Relaxed structures: CaCo2Si2N

In CaCo2Si2N, every Co atom was replaced by Mn, Fe, Ni or Cu. Each began in the structure of CaCo2Si2N, and the atoms and the lattice relaxed within its symmetry.

CaCo2Si2N (I4/mmm), relaxed in MS-PBEl (VASP):
{"group": "I4/mmm", "cell": {"a": 3.739, "c": 11.739}, "sites": [["Ca", "2a", 0, 0, 0], ["Co", "4d", 0, 0.5, 0.25], ["N", "2b", 0, 0, 0.5], ["Si", "4e", 0, 0, 0.3527]]}

CaCo2Si2N (I4/mmm), relaxed in HSE06 (our DFT code):
{"group": "I4/mmm", "cell": {"a": 3.731, "c": 11.532}, "sites": [["Ca", "2a", 0, 0, 0], ["Co", "4d", 0, 0.5, 0.25], ["N", "2b", 0, 0, 0.5], ["Si", "4e", 0, 0, 0.3509]]}

CaCo2Si2N (I4/mmm), relaxed in LDA (SIESTA):
{"group": "I4/mmm", "cell": {"a": 3.661, "c": 11.726}, "sites": [["Ca", "2a", 0, 0, 0], ["Co", "4d", 0, 0.5, 0.25], ["N", "2b", 0, 0, 0.5], ["Si", "4e", 0, 0, 0.353]]}

CaMn2Si2N (I4/mmm), spin-polarized, not the ground state, relaxed in PBEsol (our DFT code):
{"group": "I4/mmm", "cell": {"a": 3.616, "c": 12.627}, "sites": [["Ca", "2a", 0, 0, 0], ["Mn", "4d", 0, 0.5, 0.25], ["N", "2b", 0, 0, 0.5], ["Si", "4e", 0, 0, 0.3628]]}

CaMn2Si2N (I4/mmm), spin-polarized, not the ground state, relaxed in MS-PBEl (VASP):
{"group": "I4/mmm", "cell": {"a": 3.756, "c": 12.643}, "sites": [["Ca", "2a", 0, 0, 0], ["Mn", "4d", 0, 0.5, 0.25], ["N", "2b", 0, 0, 0.5], ["Si", "4e", 0, 0, 0.3635]]}

CaMn2Si2N (I4/mmm), spin-polarized, not the ground state, relaxed in HSE06 (our DFT code) (doubtful):
{"group": "I4/mmm", "cell": {"a": 3.896, "c": 12.739}, "sites": [["Ca", "2a", 0, 0, 0], ["Mn", "4d", 0, 0.5, 0.25], ["N", "2b", 0, 0, 0.5], ["Si", "4e", 0, 0, 0.3657]]}

CaFe2Si2N (I4/mmm), spin-polarized, relaxed in PBEsol (our DFT code):
{"group": "I4/mmm", "cell": {"a": 3.627, "c": 12.404}, "sites": [["Ca", "2a", 0, 0, 0], ["Fe", "4d", 0, 0.5, 0.25], ["N", "2b", 0, 0, 0.5], ["Si", "4e", 0, 0, 0.3604]]}

CaFe2Si2N (I4/mmm), spin-polarized, relaxed in MS-PBEl (VASP):
{"group": "I4/mmm", "cell": {"a": 3.68, "c": 12.478}, "sites": [["Ca", "2a", 0, 0, 0], ["Fe", "4d", 0, 0.5, 0.25], ["N", "2b", 0, 0, 0.5], ["Si", "4e", 0, 0, 0.3612]]}

CaFe2Si2N (I4/mmm), spin-polarized, relaxed in HSE06 (our DFT code):
{"group": "I4/mmm", "cell": {"a": 3.651, "c": 12.814}, "sites": [["Ca", "2a", 0, 0, 0], ["Fe", "4d", 0, 0.5, 0.25], ["N", "2b", 0, 0, 0.5], ["Si", "4e", 0, 0, 0.3661]]}

CaNi2Si2N (I4/mmm), relaxed in PBEsol (our DFT code):
{"group": "I4/mmm", "cell": {"a": 3.656, "c": 12.103}, "sites": [["Ca", "2a", 0, 0, 0], ["N", "2b", 0, 0, 0.5], ["Ni", "4d", 0, 0.5, 0.25], ["Si", "4e", 0, 0, 0.3575]]}

CaNi2Si2N (I4/mmm), relaxed in MS-PBEl (VASP):
{"group": "I4/mmm", "cell": {"a": 3.706, "c": 12.066}, "sites": [["Ca", "2a", 0, 0, 0], ["N", "2b", 0, 0, 0.5], ["Ni", "4d", 0, 0.5, 0.25], ["Si", "4e", 0, 0, 0.3569]]}

CaNi2Si2N (I4/mmm), relaxed in HSE06 (our DFT code):
{"group": "I4/mmm", "cell": {"a": 3.663, "c": 12.094}, "sites": [["Ca", "2a", 0, 0, 0], ["N", "2b", 0, 0, 0.5], ["Ni", "4d", 0, 0.5, 0.25], ["Si", "4e", 0, 0, 0.3579]]}

CaCu2Si2N (I4/mmm), relaxed in PBEsol (our DFT code):
{"group": "I4/mmm", "cell": {"a": 3.773, "c": 12.215}, "sites": [["Ca", "2a", 0, 0, 0], ["Cu", "4d", 0, 0.5, 0.25], ["N", "2b", 0, 0, 0.5], ["Si", "4e", 0, 0, 0.3591]]}

CaCu2Si2N (I4/mmm), relaxed in MS-PBEl (VASP):
{"group": "I4/mmm", "cell": {"a": 3.835, "c": 12.174}, "sites": [["Ca", "2a", 0, 0, 0], ["Cu", "4d", 0, 0.5, 0.25], ["N", "2b", 0, 0, 0.5], ["Si", "4e", 0, 0, 0.3585]]}

CaCu2Si2N (I4/mmm), relaxed in HSE06 (our DFT code):
{"group": "I4/mmm", "cell": {"a": 3.808, "c": 12.291}, "sites": [["Ca", "2a", 0, 0, 0], ["Cu", "4d", 0, 0.5, 0.25], ["N", "2b", 0, 0, 0.5], ["Si", "4e", 0, 0, 0.3607]]}

CaCu2Si2N (I4/mmm), relaxed in LDA (SIESTA):
{"group": "I4/mmm", "cell": {"a": 3.739, "c": 12.123}, "sites": [["Ca", "2a", 0, 0, 0], ["Cu", "4d", 0, 0.5, 0.25], ["N", "2b", 0, 0, 0.5], ["Si", "4e", 0, 0, 0.3587]]}
